Relaxed crystal structures

In8Te12S3 (C2/c), relaxed in r2SCAN+rVV10:
{"group": "C2/c", "cell": {"a": 14.423, "b": 14.45, "c": 14.266, "beta": 91.04}, "sites": [["In", "8f", 0.099, 0.1409, 0.3449], ["In", "8f", 0.1352, 0.4075, 0.4133], ["In", "8f", 0.1405, 0.3799, 0.1063], ["In", "8f", 0.1703, 0.0995, 0.0945], ["Te", "8f", 0.0007, 0.1009, 0.9883], ["Te", "8f", 0.0043, 0.3427, 0.9742], ["Te", "8f", 0.1008, 0.4885, 0.7489], ["Te", "8f", 0.1493, 0.0163, 0.7478], ["Te", "8f", 0.2263, 0.2489, 0.8471], ["Te", "8f", 0.2433, 0.2474, 0.6034], ["S", "4e", 0, 0.2477, 0.25], ["S", "8f", 0.2402, 0.4987, 0.0172]]}

In8Te12Se3 (C2/c), relaxed in r2SCAN+rVV10:
{"group": "C2/c", "cell": {"a": 14.545, "b": 14.58, "c": 14.412, "beta": 90.93}, "sites": [["In", "8f", 0.1029, 0.1368, 0.3477], ["In", "8f", 0.1334, 0.4051, 0.4132], ["In", "8f", 0.1363, 0.3734, 0.1115], ["In", "8f", 0.1688, 0.1, 0.0966], ["Te", "8f", 0.0008, 0.1005, 0.9896], ["Te", "8f", 0.0055, 0.3408, 0.9755], ["Te", "8f", 0.0998, 0.4913, 0.7501], ["Te", "8f", 0.1489, 0.0171, 0.7465], ["Te", "8f", 0.2272, 0.2506, 0.8454], ["Te", "8f", 0.2439, 0.2476, 0.6026], ["Se", "4e", 0, 0.2503, 0.25], ["Se", "8f", 0.2412, 0.4997, 0.0223]]}

In8Se12S3 (C2/c), relaxed in r2SCAN+rVV10:
{"group": "C2/c", "cell": {"a": 13.616, "b": 13.645, "c": 13.499, "beta": 91.62}, "sites": [["In", "8f", 0.1115, 0.1264, 0.3518], ["In", "8f", 0.1285, 0.4037, 0.4166], ["In", "8f", 0.1361, 0.3672, 0.1181], ["In", "8f", 0.1697, 0.0998, 0.0985], ["Se", "8f", 0.0003, 0.0914, 0.9925], ["Se", "8f", 0.0087, 0.3364, 0.9795], ["Se", "8f", 0.0906, 0.4963, 0.752], ["Se", "8f", 0.1524, 0.0201, 0.7426], ["Se", "8f", 0.2286, 0.254, 0.839], ["Se", "8f", 0.246, 0.2466, 0.5932], ["S", "4e", 0, 0.2395, 0.25], ["S", "8f", 0.2388, 0.4971, 0.0249]]}

Ga8Te12S3 (C2/c), relaxed in r2SCAN+rVV10:
{"group": "C2/c", "cell": {"a": 13.813, "b": 13.835, "c": 13.672, "beta": 90.88}, "sites": [["Ga", "8f", 0.0935, 0.1458, 0.3422], ["Ga", "8f", 0.1409, 0.4072, 0.4085], ["Ga", "8f", 0.1439, 0.3894, 0.0981], ["Ga", "8f", 0.1672, 0.0986, 0.0961], ["Te", "8f", 0.0018, 0.107, 0.9927], ["Te", "8f", 0.0003, 0.3522, 0.9817], ["Te", "8f", 0.1072, 0.4921, 0.7474], ["Te", "8f", 0.1432, 0.0097, 0.7495], ["Te", "8f", 0.235, 0.2471, 0.857], ["Te", "8f", 0.2481, 0.2484, 0.6111], ["S", "4e", 0, 0.2455, 0.25], ["S", "8f", 0.241, 0.4978, 0.0073]]}

Ga8Te12Se3 (C2/c), relaxed in r2SCAN+rVV10:
{"group": "C2/c", "cell": {"a": 13.969, "b": 13.988, "c": 13.825, "beta": 90.91}, "sites": [["Ga", "8f", 0.0969, 0.142, 0.345], ["Ga", "8f", 0.1385, 0.4034, 0.4075], ["Ga", "8f", 0.141, 0.3848, 0.1016], ["Ga", "8f", 0.1644, 0.1, 0.099], ["Te", "8f", 0.0015, 0.1062, 0.9939], ["Te", "8f", 0.0011, 0.3507, 0.983], ["Te", "8f", 0.1059, 0.4956, 0.7484], ["Te", "8f", 0.1439, 0.0098, 0.749], ["Te", "8f", 0.2366, 0.2484, 0.8558], ["Te", "8f", 0.2487, 0.2491, 0.6102], ["Se", "4e", 0, 0.2482, 0.25], ["Se", "8f", 0.2431, 0.4999, 0.0111]]}

Al8Te12S3 (C2/c), relaxed in r2SCAN+rVV10:
{"group": "C2/c", "cell": {"a": 13.857, "b": 13.869, "c": 13.708, "beta": 90.56}, "sites": [["Al", "8f", 0.0931, 0.1487, 0.341], ["Al", "8f", 0.1428, 0.4086, 0.4089], ["Al", "8f", 0.1444, 0.3912, 0.0979], ["Al", "8f", 0.1671, 0.0991, 0.0953], ["Te", "8f", 0.0014, 0.1076, 0.9933], ["Te", "8f", -0.0001, 0.3528, 0.9836], ["Te", "8f", 0.107, 0.4913, 0.7477], ["Te", "8f", 0.1427, 0.0077, 0.7491], ["Te", "8f", 0.2361, 0.2463, 0.8572], ["Te", "8f", 0.2477, 0.2477, 0.6119], ["S", "4e", 0, 0.2453, 0.25], ["S", "8f", 0.2395, 0.4953, 0.0052]]}
